Relaxed structures from a DFT study of Si on Ga's site at the extrinsic stacking fault on (111) in GaAs (F-43m)

They can include metastable forms, forms that only their symmetry keeps from distorting, and reference structures, such as a clean host or a free molecule. Many lattices were held, and may come from another functional. Learned potentials proposed many of the starting structures, and made any amorphous part.

A periodic cell with the fault and a point defect at one site (84 As, 83 Ga and 1 Si atoms, charge +1), relaxed in r2SCAN:
168
Lattice="12.0318 -6.9465 0 0 13.8931 0 0 0 22.9622" pbc="T T T"
As 6.018 -3.472 2.437
As 10.029 -3.476 2.438
As 0.001 -0.001 2.434
As 4.012 -0.005 2.428
As 8.023 -0.001 2.434
As 2.003 3.475 2.428
As 6.021 3.475 2.427
As 10.026 3.471 2.438
As 0.003 6.945 2.437
As 4.012 6.947 2.434
As 8.02 6.945 2.438
As 2.006 10.421 2.438
Ga 10.029 -1.159 3.249
Ga 4.013 2.315 3.215
Ga 10.027 5.788 3.248
Ga 4.012 9.263 3.248
Ga 8.023 -4.632 3.252
Ga 2.006 -1.154 3.25
Ga 6.018 -1.155 3.25
Ga 0.004 2.312 3.251
Ga 8.02 2.312 3.25
Ga 2.01 5.787 3.251
Ga 6.014 5.787 3.25
Ga 0.002 9.261 3.252
As 8.023 -4.632 5.712
As 2.007 -1.156 5.716
As 6.016 -1.155 5.716
As 10.027 -1.158 5.708
As 0.005 2.313 5.716
As 4.011 2.314 5.677
As 8.019 2.314 5.716
As 2.009 5.785 5.716
As 6.015 5.785 5.716
As 10.029 5.788 5.707
As 0.002 9.26 5.712
As 4.012 9.26 5.707
Ga 10.029 -5.791 6.531
Ga 8.024 -2.315 6.531
Ga 2.025 1.167 6.514
Ga 5.999 1.167 6.514
Ga 10.027 1.156 6.531
Ga -0.001 4.631 6.527
Ga 4.012 4.61 6.514
Ga 8.025 4.632 6.526
Ga 2.009 8.103 6.531
Ga 6.016 8.103 6.531
Ga 0.001 11.577 6.531
Ga 4.012 11.574 6.526
As 10.046 -5.784 9.003
As 8.008 -2.304 9.003
As 12.017 -2.308 8.999
As 2.057 1.186 9.025
As 5.965 1.186 9.025
As 10.009 1.162 9.003
As 4.012 4.571 9.025
As 8.037 4.639 8.998
As 2.01 8.085 9.003
As 6.013 8.085 9.003
As 0.015 11.589 9.002
As 4.011 11.559 8.998
Ga 8.022 -4.633 9.829
Ga 5.991 -1.174 9.844
Ga 10.012 -1.151 9.835
Ga 0 2.343 9.845
Si 4.011 2.314 9.828
Ga 8.022 2.344 9.845
Ga 1.981 5.773 9.845
Ga 6.042 5.774 9.845
Ga 10.041 5.795 9.834
Ga 4.011 9.244 9.835
Ga 0 9.261 9.829
Ga 2.031 12.719 9.845
As 4.011 2.315 12.22
As 8.022 -4.632 12.279
As 12.022 -4.634 12.286
As 6.023 -1.165 12.285
As 10.025 -1.158 12.282
As 8.031 2.312 12.285
As 2.003 5.798 12.286
As 6.018 5.798 12.286
As 10.028 5.789 12.282
As 0 9.261 12.279
As 4.011 9.26 12.282
As 1.998 12.727 12.286
Ga 10.018 -3.469 13.114
Ga 4.011 -0.027 13.088
Ga 8.025 -0.003 13.114
Ga 12.023 0.004 13.113
Ga 1.983 3.486 13.088
Ga 6.038 3.485 13.088
Ga 10.034 3.477 13.113
Ga 12.027 6.943 13.113
Ga 4.01 6.951 13.115
Ga 8.03 6.95 13.113
Ga 2.005 10.409 13.113
Ga 6.016 10.409 13.112
As 6.016 -3.474 15.575
As 10.026 -3.474 15.577
As 4.011 0.009 15.556
As 8.022 -0.001 15.576
As 2.014 3.468 15.556
As 6.008 3.468 15.556
As 10.027 3.473 15.576
As -0.001 6.946 15.576
As 4.011 6.947 15.576
As 8.022 6.946 15.576
As 2.006 10.419 15.577
As -0.001 13.892 15.575
Ga 8.021 -4.631 16.4
Ga 2.007 -1.156 16.389
Ga 6.014 -1.157 16.388
Ga 10.028 -1.159 16.398
Ga 0.003 2.315 16.389
Ga 4.011 2.315 16.395
Ga 8.019 2.316 16.389
Ga 2.006 5.786 16.389
Ga 6.015 5.786 16.389
Ga 10.026 5.788 16.399
Ga 0.001 9.262 16.4
Ga 4.012 9.263 16.398
As 2.008 -1.157 18.843
As 6.013 -1.158 18.843
As 10.025 -1.157 18.85
As 0.002 2.317 18.843
As 4.011 2.315 18.846
As 8.019 2.317 18.843
As 2.004 5.786 18.843
As 6.017 5.785 18.843
As 10.028 5.79 18.85
As 4.011 9.26 18.85
As 8.021 -4.631 18.851
As 0 9.262 18.851
Ga 10.028 -5.787 19.665
Ga 4.011 -2.317 19.664
Ga 8.02 -2.315 19.665
Ga 2.005 1.158 19.662
Ga 6.017 1.157 19.662
Ga 10.024 1.159 19.664
Ga -0.001 4.631 19.664
Ga 4.01 4.632 19.662
Ga 8.023 4.632 19.664
Ga 2.006 8.102 19.665
Ga 6.016 8.101 19.664
Ga 0.002 11.578 19.665
As 10.027 -5.789 22.122
As 8.022 -2.316 22.122
As 2.006 1.157 22.119
As 6.017 1.157 22.118
As 10.027 1.158 22.122
As -0.001 4.631 22.12
As 4.011 4.631 22.118
As 8.024 4.632 22.12
As 2.006 8.104 22.122
As 6.016 8.103 22.122
As 0.001 11.577 22.122
As 4.011 11.575 22.12
Ga 6.017 -3.473 22.938
Ga 10.028 -3.474 22.94
Ga 0.001 0 22.936
Ga 4.011 -0.002 22.931
Ga 8.021 0 22.937
Ga 2.004 3.474 22.932
Ga 6.018 3.474 22.93
Ga 10.027 3.472 22.939
Ga 0.001 6.946 22.939
Ga 4.011 6.946 22.937
Ga 8.021 6.946 22.939
Ga 2.006 10.42 22.94

A periodic cell with the fault and a point defect at one site (84 As, 83 Ga and 1 Si atoms, charge +1), relaxed in r2SCAN:
168
Lattice="12.0318 -6.9465 0 0 13.8931 0 0 0 22.9622" pbc="T T T"
As 6.014 -3.472 2.432
As 10.027 -3.474 2.432
As 0.001 -0.001 2.431
As 4.011 0 2.432
As 8.022 -0.001 2.443
As 2.007 3.472 2.432
As 6.02 3.474 2.432
As 10.028 3.472 2.432
As 0.001 6.942 2.432
As 4.012 6.946 2.443
As 8.022 6.946 2.432
As 2.006 10.419 2.432
Ga 8.02 -4.63 3.246
Ga 2.007 -1.158 3.245
Ga 0.001 2.315 3.245
Ga 4.014 2.316 3.246
Ga 10.027 5.788 3.245
Ga 0.001 9.259 3.246
Ga 6.014 -1.159 3.253
Ga 10.029 -1.16 3.253
Ga 8.024 2.317 3.253
Ga 2.005 5.786 3.253
Ga 6.02 5.788 3.253
Ga 4.011 9.264 3.253
As 8.019 -4.629 5.705
As 2.005 -1.158 5.703
As 6.012 -1.159 5.713
As 10.03 -1.162 5.713
As 0.001 2.314 5.703
As 4.015 2.317 5.705
As 8.024 2.319 5.713
As 2.004 5.785 5.713
As 6.021 5.788 5.713
As 10.028 5.789 5.704
As 0.001 9.258 5.705
As 4.01 9.266 5.713
Ga 10.026 -5.788 6.515
Ga 4.005 -2.312 6.538
Ga 8.021 -2.314 6.528
Ga 2.008 1.158 6.515
Ga 6.019 1.158 6.528
Ga 10.028 1.155 6.528
Ga 0.002 4.623 6.538
Ga 4.014 4.632 6.528
Ga 8.029 4.635 6.538
Ga 2.007 8.102 6.528
Ga 6.015 8.105 6.528
Ga 0.001 11.575 6.515
As 10.017 -5.784 8.992
As 3.999 -2.31 9.021
As 8.015 -2.313 9.002
As 10.028 1.15 9.002
As 2.015 1.163 8.992
As 6.022 1.161 9.002
As 0.001 4.617 9.021
As 4.017 4.633 9.002
As 8.032 4.637 9.021
As 2.005 8.097 9.002
As 6.01 8.108 9.002
As 0 11.566 8.992
Ga 8.011 -4.626 9.815
Ga 6.012 -1.152 9.823
Ga 10.023 -1.166 9.823
Ga 1.982 -1.145 9.802
Ga 0 2.288 9.802
Ga 4.02 2.32 9.815
Ga 8.029 2.314 9.823
Ga 2.009 5.781 9.823
Ga 6.02 5.795 9.823
Ga 10.049 5.801 9.802
Ga 0 9.249 9.815
Ga 4.003 9.262 9.823
As 8.006 -4.623 12.27
As 5.998 -1.152 12.278
As 10.029 -1.177 12.278
As 1.956 -1.13 12.295
As 0 2.259 12.295
As 4.024 2.323 12.27
As 8.035 2.326 12.278
As 2.002 5.769 12.278
As 6.033 5.795 12.278
As 10.074 5.816 12.295
As 0 9.245 12.27
As 3.996 9.273 12.278
Ga 6.002 -3.467 13.111
Ga 10 -3.489 13.123
Ga 4.01 0.029 13.124
Ga 8.02 -0.001 13.108
Ga 2.03 3.458 13.123
Ga 6.028 3.479 13.111
Ga 10.051 3.457 13.123
Ga -0.001 6.931 13.111
Ga 4.01 6.946 13.109
Ga 8.02 6.975 13.124
Ga 1.979 10.404 13.124
Si -0.001 13.892 13.096
As 12.03 6.946 15.507
As 6.014 -3.474 15.576
As 10.015 -3.469 15.581
As 4.019 0.005 15.581
As 8.021 -0.002 15.573
As 2.015 3.477 15.581
As 6.016 3.473 15.576
As 10.026 3.461 15.581
As -0.001 6.944 15.576
As 4.01 6.946 15.574
As 8.011 6.952 15.581
As 2.003 10.407 15.581
Ga 8.015 -4.629 16.411
Ga 6.023 -1.162 16.403
Ga 10.025 -1.15 16.403
Ga -0.001 2.338 16.375
Ga 4.016 2.318 16.411
Ga 8.013 2.309 16.403
Ga 2.006 5.797 16.403
Ga 6.007 5.784 16.403
Ga 10.005 5.776 16.375
Ga -0.001 9.254 16.411
Ga 4.017 9.256 16.403
Ga 2.024 12.723 16.375
As -0.001 2.301 18.829
As 10.036 5.793 18.829
As 1.993 12.74 18.829
As 6.015 -1.157 18.852
As 10.024 -1.161 18.852
As 4.014 2.316 18.858
As 8.023 2.313 18.852
As 2.006 5.786 18.852
As 6.016 5.79 18.852
As -0.001 9.256 18.858
As 4.008 9.26 18.852
As 8.017 9.263 18.858
Ga 4.005 -2.313 19.658
Ga 8.019 -2.314 19.674
Ga 2.007 1.158 19.664
Ga 6.019 1.157 19.674
Ga 10.025 1.154 19.674
Ga 0 4.623 19.657
Ga 4.012 4.632 19.674
Ga 8.026 4.633 19.658
Ga 2.006 8.101 19.674
Ga 6.012 8.103 19.674
Ga 10.024 8.104 19.664
Ga -0.001 11.574 19.664
As 10.028 -5.79 22.118
As 4.006 -2.314 22.114
As 8.02 -2.315 22.127
As 2.004 1.156 22.118
As 6.018 1.157 22.127
As 10.026 1.155 22.127
As 0 4.624 22.114
As 4.012 4.631 22.127
As 8.026 4.633 22.114
As 2.006 8.102 22.127
As 6.014 8.104 22.127
As 0 11.578 22.118
Ga 6.012 -3.472 22.937
Ga 10.027 -3.475 22.938
Ga 0 -0.001 22.937
Ga 4.01 0 22.938
Ga 8.022 -0.001 22.948
Ga 2.006 3.472 22.938
Ga 6.021 3.475 22.937
Ga 10.028 3.473 22.938
Ga 0 6.941 22.937
Ga 4.011 6.946 22.948
Ga 8.022 6.946 22.938
Ga 2.005 10.419 22.938

A periodic cell with the fault and a point defect at one site (84 As, 83 Ga and 1 Si atoms, charge +1), relaxed in r2SCAN:
168
Lattice="12.0318 -6.9465 0 0 13.8931 0 0 0 22.9622" pbc="T T T"
As 6.021 -3.477 2.432
As 4.019 -0.005 2.425
As 8.027 -0.003 2.433
As 2.005 3.484 2.425
As 10.02 3.47 2.433
As 8.015 6.943 2.433
As 12.022 6.942 2.424
As 0 6.954 2.432
As 4.011 6.954 2.433
As 10.037 -3.479 2.451
As 6.005 3.467 2.452
As 2.005 10.433 2.452
Ga 6.026 -1.163 3.243
Ga 2.005 -1.131 3.232
Ga 0.023 2.303 3.232
Ga 3.989 2.303 3.233
Ga 2.005 5.801 3.243
Ga 10.016 5.783 3.244
Ga 10.034 -1.158 3.252
Ga 8.018 2.309 3.253
Ga 12.029 2.322 3.253
Ga 6.009 5.789 3.253
Ga 4.014 9.269 3.253
Ga 8.025 9.256 3.253
As 8.039 -4.638 5.71
As 6.03 -1.166 5.701
As 10.041 -1.17 5.71
As 2.005 -1.101 5.729
As 0.049 2.287 5.728
As 3.962 2.287 5.729
As 8.003 2.308 5.71
As 2.005 5.805 5.701
As 6.001 5.776 5.71
As 10.011 5.78 5.701
As 0.003 9.281 5.71
As 4.007 9.28 5.71
Ga 8.034 -2.323 6.544
Si 2.005 1.158 6.531
Ga 10.027 1.158 6.541
Ga 8.008 4.623 6.544
Ga 2.006 8.119 6.544
Ga 6.016 8.104 6.541
Ga 4.037 -2.301 6.556
Ga 6.016 1.127 6.556
Ga 0.026 4.646 6.555
Ga 3.984 4.646 6.556
Ga 12.006 4.646 6.556
Ga 10.027 8.074 6.556
As 2.006 1.157 8.941
As 4.021 -2.322 9.013
As 8.022 -2.317 9.008
As 6.026 1.151 9.014
As 10.027 1.157 9.006
As 0.001 4.641 9.013
As 4.011 4.641 9.013
As 8.02 4.629 9.009
As 12.022 4.625 9.013
As 2.006 8.104 9.008
As 6.016 8.103 9.006
As 10.018 8.097 9.013
Ga 12.011 -4.62 9.809
Ga 6.021 -1.162 9.842
Ga 10.019 -1.154 9.834
Ga 4.032 2.326 9.809
Ga 8.03 2.318 9.835
Ga 2.005 5.794 9.842
Ga 6.023 5.793 9.835
Ga 10.02 5.784 9.842
Ga -0.001 9.253 9.834
Ga 4.011 9.252 9.835
Ga 8.013 9.264 9.834
Ga 2.005 12.711 9.809
As 6.02 -1.16 12.286
As 10.029 -1.157 12.281
As 2.007 -1.147 12.262
As 0.012 2.309 12.261
As 4.001 2.308 12.261
As 8.022 2.313 12.282
As 2.007 5.791 12.286
As 6.015 5.788 12.282
As 10.025 5.786 12.286
As 0 9.263 12.281
As 4.014 9.262 12.282
As 8.023 9.259 12.281
Ga 6.019 -3.476 13.109
Ga 10.032 -3.477 13.093
Ga 4.013 -0.002 13.101
Ga 8.024 -0.002 13.11
Ga 2.006 3.474 13.101
Ga 6.012 3.469 13.094
Ga 10.026 3.471 13.11
Ga 0.001 6.948 13.108
Ga 4.012 6.947 13.11
Ga 8.02 6.944 13.11
Ga 2.006 10.424 13.093
Ga -0.001 13.891 13.101
As 6.019 -3.474 15.574
As 10.032 -3.476 15.562
As 0.002 -0.001 15.568
As 4.012 -0.001 15.569
As 8.024 -0.002 15.575
As 2.007 3.472 15.568
As 6.014 3.47 15.564
As 10.027 3.472 15.575
As 0.002 6.947 15.573
As 4.012 6.947 15.575
As 8.022 6.945 15.575
As 2.007 10.424 15.563
Ga 8.026 -4.631 16.389
Ga 2.007 -1.157 16.389
Ga 6.018 -1.159 16.393
Ga 10.03 -1.161 16.389
Ga 0.003 2.314 16.389
Ga 4.012 2.315 16.39
Ga 8.02 2.315 16.39
Ga 2.007 5.788 16.392
Ga 6.017 5.785 16.39
Ga 10.029 5.788 16.393
Ga 0.004 9.263 16.389
Ga 4.011 9.264 16.389
As 8.023 -4.63 18.845
As 2.006 -1.158 18.845
As 6.018 -1.159 18.85
As 10.028 -1.159 18.845
As 0 2.315 18.844
As 4.012 2.316 18.845
As 8.02 2.316 18.845
As 2.006 5.79 18.849
As 6.017 5.787 18.845
As 10.026 5.788 18.849
As 0.002 9.262 18.845
As 4.011 9.263 18.845
Ga 10.027 -5.788 19.661
Ga 4.011 -2.316 19.661
Ga 8.025 -2.317 19.665
Ga 2.007 1.158 19.657
Ga 6.017 1.157 19.661
Ga 10.027 1.158 19.657
Ga 0.001 4.63 19.661
Ga 4.012 4.631 19.661
Ga 8.02 4.629 19.665
Ga 2.007 8.108 19.665
Ga 6.017 8.104 19.657
Ga 0.001 11.576 19.661
As 4.012 -2.317 22.121
As 8.027 -2.319 22.126
As 2.005 1.158 22.116
As 6.018 1.157 22.121
As 10.026 1.158 22.116
As -0.001 4.633 22.12
As 4.011 4.634 22.121
As 8.015 4.628 22.126
As 12.03 4.629 22.121
As 2.006 8.112 22.126
As 6.016 8.104 22.116
As 10.024 8.104 22.12
Ga 6.02 -3.475 22.934
Ga 10.034 -3.477 22.945
Ga -0.001 0 22.923
Ga 4.012 0 22.924
Ga 8.025 -0.002 22.935
Ga 2.006 3.475 22.924
Ga 6.009 3.469 22.944
Ga 10.024 3.472 22.935
Ga 8.018 6.945 22.935
Ga 0.001 6.951 22.933
Ga 4.011 6.951 22.935
Ga 2.006 10.429 22.945

A periodic cell with the fault and a point defect at one site (84 As, 83 Ga and 1 Si atoms, charge +1), relaxed in r2SCAN:
168
Lattice="12.0318 -6.9465 0 0 13.8931 0 0 0 22.9622" pbc="T T T"
As 10.026 -3.474 2.438
As 0.006 0 2.427
As 4.012 -0.001 2.432
As 8.018 0 2.428
As 2.008 3.471 2.432
As 6.016 3.471 2.432
As 10.029 3.472 2.438
As 0 6.945 2.438
As 4.012 6.939 2.427
As 8.024 6.945 2.438
As 2.007 10.416 2.438
As 6.017 10.416 2.438
Ga 8.023 -4.633 3.257
Ga 2.007 -1.16 3.25
Ga 6.017 -1.16 3.25
Ga 10.024 -1.157 3.251
Ga 0.002 2.314 3.25
Ga 4.012 2.314 3.251
Ga 8.022 2.314 3.25
Ga 2.006 5.786 3.25
Ga 6.018 5.787 3.25
Ga 10.032 5.789 3.251
Ga 0.002 9.26 3.257
Ga 4.012 9.256 3.251
As 8.023 -4.632 5.713
As 2.007 -1.159 5.706
As 6.017 -1.16 5.706
As 10.025 -1.157 5.709
As 0.001 2.315 5.706
As 4.012 2.314 5.707
As 8.023 2.315 5.706
As 2.006 5.788 5.706
As 6.018 5.787 5.706
As 10.031 5.789 5.709
As 0.001 9.261 5.712
As 4.012 9.258 5.709
Ga 10.029 -5.789 6.533
Ga 4.012 -2.317 6.527
Ga 8.021 -2.316 6.532
Ga 2.006 1.156 6.524
Ga 6.019 1.156 6.524
Ga 10.026 1.158 6.532
Ga 0.001 4.63 6.527
Ga 4.012 4.632 6.524
Ga 8.024 4.631 6.527
Ga 2.007 8.102 6.532
Ga 6.018 8.101 6.532
Ga 0.004 11.577 6.532
As 10.03 -5.787 9.006
As 8.019 -2.315 9.006
As 2.003 1.156 8.996
As 6.021 1.156 8.996
As 10.026 1.16 9.006
As -0.001 4.632 9
As 4.012 4.635 8.996
As 8.024 4.632 9
As 2.006 8.101 9.006
As 6.018 8.101 9.006
As 0.004 11.578 9.006
As 4.012 11.575 9
Ga 8.022 -4.632 9.822
Ga 2.011 -1.157 9.821
Ga 6.012 -1.157 9.82
Ga 10.025 -1.157 9.818
Ga 0.004 2.319 9.821
Ga 4.012 2.315 9.786
Ga 8.019 2.319 9.82
Ga 2.004 5.784 9.82
Ga 6.018 5.784 9.82
Ga 10.029 5.789 9.818
Ga 0.001 9.262 9.822
Ga 4.011 9.26 9.818
As 4.012 2.316 12.245
As 8.022 -4.63 12.279
As 2.009 -1.154 12.284
As 6.015 -1.155 12.283
As 10.029 -1.157 12.275
As 0.005 2.317 12.283
As 8.019 2.318 12.283
As 2.007 5.786 12.283
As 6.017 5.786 12.283
As 10.027 5.789 12.275
As 0.002 9.263 12.279
As 4.012 9.264 12.275
Ga 6.015 -3.473 13.098
Ga 10.028 -3.471 13.098
Ga -0.001 0 13.095
Ga 4.012 0.021 13.08
Ga 8.025 0 13.093
Ga 2.024 3.464 13.081
Ga 5.999 3.463 13.08
Ga 10.027 3.475 13.098
Ga 0 6.946 13.098
Ga 4.012 6.95 13.093
Ga 8.023 6.946 13.098
Ga 2.008 10.42 13.098
As 6.013 -3.454 15.57
As 10.047 -3.478 15.57
As 8.038 -0.008 15.566
As 4.013 0.06 15.591
As 2.058 3.444 15.591
As 5.967 3.445 15.591
As 10.01 3.468 15.57
As 0.016 6.934 15.57
As 8.009 6.934 15.57
As 12.019 6.939 15.567
As 4.012 6.965 15.566
As 2.012 10.439 15.57
Ga 8.023 -4.63 16.395
Ga 10.042 -1.165 16.402
Ga 1.983 -1.143 16.413
Ga 6.043 -1.143 16.413
Ga 0.002 2.288 16.412
Si 4.012 2.317 16.392
Ga 8.024 2.287 16.413
Ga 2.032 5.804 16.413
Ga 5.993 5.805 16.413
Ga 10.015 5.781 16.403
Ga 0.003 9.263 16.396
Ga 4.013 9.279 16.402
As 8.023 -4.632 18.847
As 4.012 2.315 18.786
As 0.002 9.261 18.847
As 12.025 -4.629 18.856
As 6.02 -1.168 18.856
As 10.029 -1.159 18.852
As 8.032 2.318 18.856
As 2 5.794 18.856
As 6.025 5.795 18.856
As 10.027 5.787 18.853
As 4.012 9.263 18.852
As 2.005 12.725 18.856
Ga 8.031 -2.322 19.676
Ga 12.029 -2.314 19.68
Ga 1.986 1.144 19.652
Ga 6.039 1.144 19.651
Ga 10.037 1.153 19.676
Ga 8.028 4.633 19.68
Ga 12.026 4.625 19.676
Ga 4.013 4.655 19.651
Ga 2.007 8.113 19.676
Ga 6.019 8.113 19.676
Ga 10.02 8.1 19.676
Ga 4.012 11.572 19.68
As 10.028 -5.789 22.126
As 8.021 -2.318 22.126
As 2.018 1.162 22.107
As 6.007 1.162 22.106
As 10.028 1.158 22.126
As 0 4.63 22.129
As 4.012 4.616 22.106
As 8.024 4.63 22.128
As 2.005 8.102 22.126
As 6.019 8.101 22.126
As 0.003 11.575 22.126
As 4.012 11.574 22.129
Ga 10.027 -3.474 22.948
Ga 0.006 0.001 22.932
Ga 4.012 -0.003 22.941
Ga 8.018 0.001 22.933
Ga 2.006 3.472 22.941
Ga 6.019 3.472 22.94
Ga 10.03 3.472 22.948
Ga 0 6.946 22.947
Ga 4.012 6.939 22.933
Ga 8.024 6.946 22.948
Ga 2.007 10.416 22.948
Ga 6.017 10.416 22.947

A periodic cell with the fault and a point defect at one site (84 As, 83 Ga and 1 Si atoms, charge +1), relaxed in r2SCAN:
168
Lattice="12.0318 -6.9465 0 0 13.8931 0 0 0 22.9622" pbc="T T T"
As 6.018 -3.475 2.439
As 10.028 -3.473 2.442
As 0.014 0.005 2.42
As 4.003 0.005 2.421
As 8.024 0 2.44
As 2.008 3.46 2.42
As 6.02 3.473 2.442
As 10.031 3.471 2.44
As 0.002 6.945 2.439
As 4.015 6.944 2.44
As 8.024 6.947 2.44
As 2.008 10.416 2.442
Ga 6.014 -1.156 3.247
Ga 2.008 5.782 3.247
Ga 10.034 5.79 3.247
Ga 8.023 -4.632 3.261
Ga 2.008 -1.161 3.254
Ga 10.029 -1.157 3.261
Ga 0.002 2.315 3.254
Ga 4.015 2.315 3.254
Ga 8.026 2.315 3.261
Ga 6.02 5.789 3.261
Ga 0.003 9.259 3.261
Ga 4.014 9.259 3.261
As 8.022 -4.632 5.712
As 2.007 -1.158 5.707
As 6.014 -1.157 5.703
As 10.028 -1.158 5.712
As 0.003 2.314 5.706
As 4.012 2.314 5.707
As 8.025 2.314 5.713
As 2.007 5.783 5.702
As 6.019 5.789 5.712
As 10.033 5.79 5.702
As 0.002 9.26 5.712
As 4.013 9.26 5.712
Ga 10.029 -5.789 6.531
Ga 4.012 -2.316 6.531
Ga 8.021 -2.315 6.53
Ga 2.008 1.157 6.531
Ga 6.018 1.157 6.531
Ga 10.029 1.157 6.539
Ga 0.002 4.629 6.531
Ga 4.013 4.63 6.531
Ga 8.027 4.632 6.53
Ga 2.008 8.1 6.53
Ga 6.018 8.103 6.539
Ga 0.003 11.577 6.531
As 10.027 -5.79 9
As 4.011 -2.317 9.001
As 8.021 -2.316 9.001
As 2.006 1.157 9.001
As 6.017 1.156 9.001
As 10.027 1.157 9.009
As 0 4.63 9
As 4.011 4.63 9.001
As 8.023 4.631 9.001
As 2.005 8.102 9.001
As 6.016 8.103 9.009
As 0 11.577 9.001
Ga 8.023 -4.631 9.822
Ga 6.016 -1.159 9.819
Ga 10.026 -1.161 9.822
Ga -0.001 2.315 9.815
Ga 4.011 2.314 9.815
Ga 8.019 2.316 9.822
Ga 2.005 5.787 9.819
Ga 6.016 5.785 9.822
Ga 10.027 5.788 9.819
Ga 0.002 9.262 9.822
Ga 4.008 9.261 9.822
Ga 2.005 12.733 9.815
As 8.025 -4.631 12.28
As 2.005 -1.158 12.272
As 6.017 -1.16 12.275
As 10.027 -1.162 12.28
As 0 2.315 12.272
As 4.009 2.315 12.272
As 8.017 2.316 12.28
As 2.005 5.791 12.274
As 6.014 5.784 12.28
As 10.024 5.787 12.274
As 0.002 9.265 12.28
As 4.008 9.265 12.28
Ga 6.017 -3.475 13.095
Ga 10.032 -3.477 13.105
Ga 4.01 -0.001 13.084
Ga 8.022 -0.001 13.095
Ga 2.004 3.474 13.084
Ga 6.008 3.469 13.105
Ga 10.024 3.472 13.095
Ga -0.001 6.948 13.095
Ga 4.01 6.948 13.095
Ga 8.018 6.945 13.095
Ga 12.03 6.946 13.084
Ga 2.005 10.427 13.105
As 6.022 -3.476 15.569
As 10.038 -3.48 15.588
As 4.02 -0.005 15.561
As 8.027 -0.004 15.569
As 2.005 3.484 15.561
As 6.004 3.466 15.588
As 10.02 3.471 15.569
As 8.016 6.942 15.569
As 12.023 6.942 15.561
As 0.001 6.953 15.569
As 4.01 6.954 15.569
As 2.005 10.433 15.588
Ga 6.026 -1.164 16.384
Ga 10.034 -1.158 16.39
Ga 2.006 -1.13 16.372
Ga 0.024 2.302 16.372
Ga 3.987 2.302 16.372
Ga 8.017 2.309 16.39
Ga 12.028 2.322 16.39
Ga 2.006 5.801 16.384
Ga 6.008 5.788 16.39
Ga 10.017 5.783 16.384
Ga 4.014 9.269 16.39
Ga 8.025 9.256 16.39
As 8.04 -4.638 18.847
As 6.031 -1.167 18.842
As 10.042 -1.169 18.847
As 8.005 2.308 18.847
As 2.006 5.805 18.841
As 6.002 5.777 18.847
As 10.013 5.78 18.842
As 0.004 9.28 18.847
As 4.009 9.279 18.847
As 2.006 -1.102 18.868
As 0.05 2.287 18.867
As 3.963 2.287 18.868
Ga 4.037 -2.303 19.687
Ga 8.037 -2.324 19.674
Ga 6.018 1.129 19.688
Si 2.007 1.157 19.667
Ga 10.027 1.158 19.672
Ga 0.025 4.645 19.687
Ga 3.987 4.646 19.688
Ga 8.008 4.622 19.674
Ga 12.008 4.644 19.688
Ga 2.007 8.12 19.674
Ga 6.018 8.104 19.672
Ga 10.027 8.075 19.687
As 8.025 -2.317 22.126
As 12.027 -2.31 22.131
As 2.008 1.157 22.062
As 6.027 1.16 22.132
As 10.029 1.157 22.124
As 4.02 4.637 22.131
As 8.023 4.63 22.126
As 2.008 8.104 22.126
As 6.018 8.103 22.124
As 10.02 8.106 22.132
As 0 11.567 22.132
As 4.015 11.567 22.131
Ga 4.035 -0.014 22.928
Ga 2.008 3.497 22.928
Ga 12.013 6.933 22.928
Ga 6.026 -3.479 22.951
Ga 10.024 -3.471 22.955
Ga 8.032 -0.005 22.953
Ga 6.023 3.475 22.955
Ga 10.021 3.467 22.953
Ga 8.015 6.941 22.952
Ga 0.002 6.955 22.951
Ga 4.014 6.955 22.953
Ga 2.008 10.413 22.956
